Relaxed structures from a DFT study of the gas-phase reaction CH3C(O)OH + cyclo[OSiH2OSiH2] → CH3C(O)OSiH2OSiH2OH; second reactant: a molecular model of a siloxane ring of two Si, surface modeled: silica

They can include metastable forms and fragments. Learned potentials proposed many of the starting structures.

The reactants' complex (2 C, 8 H, 4 O and 2 Si atoms, singlet), relaxed in ωB97X-D3(BJ):
16
pbc="F F F"
C 2.437 0.372 1.939
H 2.672 1.435 2.093
H 2.158 -0.101 2.887
H 3.338 -0.108 1.527
C 1.318 0.247 0.946
O 0.276 -0.357 1.201
O 1.549 0.831 -0.209
H 0.738 0.675 -0.786
O -0.701 0.165 -1.233
Si -1.537 -0.724 -0.018
H -2.135 0.026 1.098
H -1.119 -2.114 0.229
O -2.812 -0.861 -1.171
Si -1.989 -0.011 -2.304
H -2.585 1.292 -2.681
H -1.608 -0.768 -3.518
